Relaxed surfaces of RbSiAlTe4 (I222)

Miller indices refer to the conventional cell with roughly a = 9.0 Å, b = 9.0 Å, c = 6.7 Å. A slab's termination, or an adsorbate's site, needn't be the most stable one. Unless it was free, the lattice is the bulk crystal's, which may come from another functional.

A (010) slab (3 Al, 3 Rb, 3 Si and 12 Te atoms), relaxed in r2SCAN:
21
Lattice="6.6193 0 0 0 9.1459 0 0 0 27.7158" pbc="T T F"
Te 4.876 1.369 7.951
Te 1.744 7.777 7.951
Al 0 0 9.34
Si 3.31 0 9.37
Rb 3.31 4.573 9.378
Te 1.724 1.42 10.745
Te 4.895 7.726 10.745
Te 5.042 3.167 12.467
Te 1.578 5.979 12.467
Rb 0 0 13.858
Si 0 4.573 13.858
Al 3.31 4.573 13.858
Te 1.578 3.167 15.249
Te 5.042 5.979 15.249
Te 4.895 1.42 16.97
Te 1.724 7.726 16.97
Si 3.31 0 18.346
Rb 3.31 4.573 18.338
Al 0 0 18.376
Te 1.744 1.369 19.765
Te 4.876 7.777 19.765

A (100) slab (3 Al, 3 Rb, 3 Si and 12 Te atoms), relaxed in r2SCAN:
21
Lattice="6.6193 0 0 0 9.0352 0 0 0 27.858" pbc="T T F"
Te 4.898 3.171 7.953
Te 1.721 5.865 7.953
Rb 0 0 9.383
Al 0 4.518 9.397
Si 3.31 4.518 9.365
Te 1.746 3.107 10.78
Te 4.873 5.929 10.78
Te 5.042 1.39 12.521
Te 1.577 7.646 12.521
Si 0 0 13.929
Al 3.31 0 13.929
Rb 3.31 4.518 13.929
Te 1.577 1.39 15.337
Te 5.042 7.646 15.337
Te 4.873 3.107 17.078
Te 1.746 5.929 17.078
Rb 0 0 18.475
Al 0 4.518 18.461
Si 3.31 4.518 18.493
Te 1.721 3.171 19.905
Te 4.898 5.865 19.905

A (110) slab (4 Al, 4 Rb, 4 Si and 16 Te atoms), relaxed in r2SCAN:
28
Lattice="6.6193 0 0 0 12.8563 0 0 0 28.7553" pbc="T T F"
Rb 6.553 12.852 8.362
Te 5.093 3.282 9.204
Te 1.695 9.685 9.213
Te 4.863 7.717 11.017
Te 1.61 5.232 11.079
Te 1.641 1.285 11.236
Si 0.048 3.26 11.184
Al 3.353 3.29 11.168
Si 3.287 9.669 11.173
Al 6.591 9.674 11.202
Te 4.852 11.659 11.305
Te 5.075 3.25 13.152
Te 1.724 9.662 13.162
Rb 6.569 6.503 14.254
Rb 3.259 0.082 14.501
Te 1.766 3.335 15.604
Te 5.034 9.779 15.593
Te 1.542 7.782 17.45
Te 4.95 5.3 17.52
Al 0.044 3.295 17.587
Si 3.358 3.325 17.571
Al 3.281 9.767 17.554
Si 6.596 9.772 17.582
Te 4.919 1.353 17.676
Te 1.553 11.724 17.738
Te 5.005 9.756 19.542
Te 1.784 3.303 19.552
Rb 3.244 6.589 20.393

A (130) slab (4 Al, 4 Rb, 4 Si and 16 Te atoms), relaxed in r2SCAN with the first 9 atoms held:
28
Lattice="6.6193 0 0 3.3096 14.4435 0 0 0 28.0026" pbc="T T F"
Al 3.31 1.517 12.571
Si 6.619 1.517 12.571
Te 4.887 14.191 13.452
Te 5.042 9.304 13.671
Rb 6.619 5.861 14.001
Te 5.042 2.418 14.331
Te 8.196 11.975 14.551
Al 3.31 10.205 15.432
Si 6.619 10.205 15.432
Te 1.748 6.475 7.885
Rb 3.344 3.152 8.537
Te 4.867 9.087 8.712
Al 6.621 7.376 9.635
Si 3.303 7.36 9.676
Te 4.907 5.616 10.581
Te 5.044 0.619 10.772
Rb 3.355 11.573 11.305
Te 8.327 8.249 11.42
Te 1.569 3.276 11.646
Te 1.778 3.458 16.303
Te 8.199 8.472 16.335
Rb 3.259 0.093 16.944
Te 5.042 11.088 17.174
Te 4.929 6.173 17.258
Si 3.346 4.396 18.093
Al 6.66 4.385 18.112
Te 4.92 2.64 19.002
Te 1.774 5.246 19.827
